Relaxed structures: F-43m InP(110) on Pnnm OsSb2(010)

3 cells of InP(110) on 4 of OsSb2(010), with [001] along [100]; the film is strained by +3.3% and +1.1% in the plane and −1.2% along its normal. The learned potential PET-MAD placed the film on the substrate, for up to three pairs of terminations. DFT then relaxed up to 6 Å on each side of the interface, with the rest of the substrate held and the rest of the film rigid, and the same atoms of each slab alone.

The interface (33 In, 28 Os, 33 P and 56 Sb atoms), relaxed in r2SCAN+rVV10:
150
Lattice="0 5.95 0 -12.9023 0 0 0 0 57.6" pbc="T T F"
Sb -11.293 4.148 6.555
Sb -8.068 4.148 6.555
Sb -4.842 4.148 6.555
Sb -1.617 4.148 6.555
Os -9.679 5.864 7.791
Os -6.453 5.864 7.791
Os -3.227 5.864 7.791
Os -0.002 5.864 7.791
Sb -11.291 1.901 8.51
Sb -8.066 1.901 8.51
Sb -4.84 1.901 8.51
Sb -1.615 1.901 8.51
Sb -9.679 4.85 10.086
Sb -6.453 4.85 10.086
Sb -3.227 4.85 10.086
Sb -0.002 4.85 10.086
Os -11.293 2.957 10.99
Os -8.067 2.957 10.99
Os -4.841 2.957 10.99
Os -1.616 2.957 10.99
Sb -9.677 1.079 11.944
Sb -6.451 1.079 11.944
Sb -3.226 1.079 11.944
Sb 0 1.079 11.944
Sb -11.29 4.054 13.399
Sb -8.064 4.054 13.399
Sb -4.838 4.054 13.399
Sb -1.613 4.054 13.399
Os -9.677 0 14.347
Os -6.451 0 14.347
Os -3.226 0 14.347
Os 0 0 14.347
Sb -11.29 1.896 15.295
Sb -8.064 1.896 15.295
Sb -4.838 1.896 15.295
Sb -1.613 1.896 15.295
Sb -9.677 4.871 16.75
Sb -6.451 4.871 16.75
Sb -3.226 4.871 16.75
Sb 0 4.871 16.75
Os -11.29 2.975 17.698
Os -8.064 2.975 17.698
Os -4.838 2.975 17.698
Os -1.613 2.975 17.698
Sb -9.677 1.079 18.647
Sb -6.451 1.079 18.647
Sb -3.226 1.079 18.647
Sb 0 1.079 18.647
Sb -11.29 4.054 20.102
Sb -8.064 4.054 20.102
Sb -4.838 4.054 20.102
Sb -1.613 4.054 20.102
Os -9.677 0 21.05
Os -6.451 0 21.05
Os -3.226 0 21.05
Os 0 0 21.05
Sb -11.29 1.896 21.998
Sb -8.064 1.896 21.998
Sb -4.838 1.896 21.998
Sb -1.613 1.896 21.998
Sb -9.677 4.871 23.454
Sb -6.451 4.871 23.454
Sb -3.226 4.871 23.454
Sb 0 4.871 23.454
Os -11.285 2.988 24.413
Os -8.068 2.989 24.413
Os -4.851 2.971 24.391
Os -1.601 2.971 24.39
Sb -3.226 1.085 25.32
Sb -12.895 1.075 25.357
Sb -9.677 1.078 25.376
Sb -6.459 1.075 25.358
Sb -4.821 4.048 26.784
Sb -1.631 4.049 26.782
Sb -11.314 4.11 26.82
Sb -8.038 4.105 26.818
Os -3.227 0.048 27.639
Os -9.672 0.041 27.844
Os -6.324 0.038 27.788
Os -0.132 0.039 27.788
Sb -11.359 1.906 28.616
Sb -7.994 1.91 28.62
Sb -4.772 1.939 28.708
Sb -1.682 1.942 28.706
P -5.671 5.234 30.065
P -0.783 5.234 30.063
P -9.677 5.231 30.172
In -3.227 4.122 30.39
In -11.696 3.777 30.731
In -7.659 3.777 30.737
In -5.373 0.831 32.188
In -1.081 0.831 32.187
In -9.678 0.73 32.321
P -3.227 2.345 32.313
P -11.812 2.151 32.608
P -7.544 2.151 32.611
P -5.343 5.265 34.35
P -1.111 5.265 34.349
In -3.227 3.763 34.449
P -9.679 5.19 34.428
In -11.869 3.819 34.523
In -7.488 3.821 34.524
In -9.679 0.779 36.496
In -5.378 0.779 36.496
In -1.077 0.779 36.496
P -11.829 2.226 36.496
P -7.529 2.226 36.496
P -3.228 2.226 36.496
In -11.829 3.754 38.551
In -7.528 3.754 38.551
In -3.228 3.754 38.551
P -9.679 5.201 38.551
P -5.378 5.201 38.551
P -1.077 5.201 38.551
In -9.679 0.779 40.607
In -5.378 0.779 40.607
In -1.077 0.779 40.607
P -11.829 2.226 40.607
P -7.529 2.226 40.607
P -3.228 2.226 40.607
In -11.829 3.754 42.663
In -7.528 3.754 42.663
In -3.228 3.754 42.663
P -9.679 5.201 42.663
P -5.378 5.201 42.663
P -1.077 5.201 42.663
In -9.679 0.779 44.718
In -5.378 0.779 44.718
In -1.077 0.779 44.718
P -11.829 2.226 44.718
P -7.529 2.226 44.718
P -3.228 2.226 44.718
In -11.827 3.77 46.741
In -7.526 3.77 46.741
In -3.225 3.77 46.741
P -9.678 5.229 46.795
P -5.377 5.229 46.795
P -1.076 5.229 46.795
P -11.828 2.225 48.818
P -7.527 2.225 48.818
P -3.226 2.225 48.818
In -9.676 0.794 48.896
In -5.375 0.794 48.896
In -1.074 0.794 48.896
In -11.833 4.166 50.435
In -7.532 4.166 50.435
In -3.231 4.166 50.435
P -9.682 5.363 51.07
P -5.381 5.363 51.07
P -1.081 5.363 51.07

The strained slab of F-43m InP(110) alone (33 In and 33 P atoms), relaxed in r2SCAN+rVV10:
66
Lattice="0 5.95 0 -12.9023 0 0 0 0 34.56" pbc="T T F"
P -9.68 5.37 6.805
P -5.379 5.37 6.805
P -1.078 5.37 6.805
In -11.83 4.177 7.448
In -7.529 4.177 7.447
In -3.229 4.177 7.447
In -9.68 0.787 8.977
In -5.379 0.787 8.976
In -1.078 0.788 8.977
P -11.83 2.228 9.066
P -7.53 2.228 9.065
P -3.229 2.228 9.065
In -11.832 3.772 11.137
In -7.531 3.772 11.137
In -3.231 3.772 11.137
P -9.682 5.229 11.091
P -5.381 5.23 11.091
P -1.08 5.23 11.091
In -9.684 0.78 13.168
In -5.384 0.78 13.168
In -1.083 0.78 13.168
P -11.835 2.227 13.168
P -7.534 2.227 13.168
P -3.233 2.227 13.168
In -11.835 3.755 15.223
In -7.534 3.755 15.223
In -3.233 3.755 15.223
P -9.685 5.202 15.224
P -5.384 5.202 15.224
P -1.083 5.202 15.224
In -9.684 0.78 17.279
In -5.384 0.78 17.279
In -1.083 0.78 17.279
P -11.835 2.227 17.279
P -7.534 2.227 17.279
P -3.233 2.227 17.279
In -11.835 3.755 19.335
In -7.534 3.755 19.335
In -3.233 3.755 19.335
P -9.685 5.202 19.335
P -5.384 5.202 19.335
P -1.083 5.202 19.335
In -9.684 0.78 21.39
In -5.384 0.78 21.39
In -1.083 0.78 21.39
P -11.835 2.227 21.391
P -7.534 2.227 21.391
P -3.233 2.227 21.391
In -11.832 3.772 23.413
In -7.532 3.772 23.413
In -3.231 3.772 23.413
P -9.683 5.231 23.468
P -5.382 5.231 23.468
P -1.082 5.231 23.468
P -11.833 2.227 25.491
P -7.532 2.227 25.491
P -3.232 2.227 25.491
In -9.681 0.796 25.568
In -5.38 0.796 25.568
In -1.08 0.796 25.568
In -11.839 4.168 27.107
In -7.538 4.168 27.107
In -3.237 4.168 27.107
P -9.688 5.365 27.742
P -5.387 5.365 27.742
P -1.086 5.365 27.742
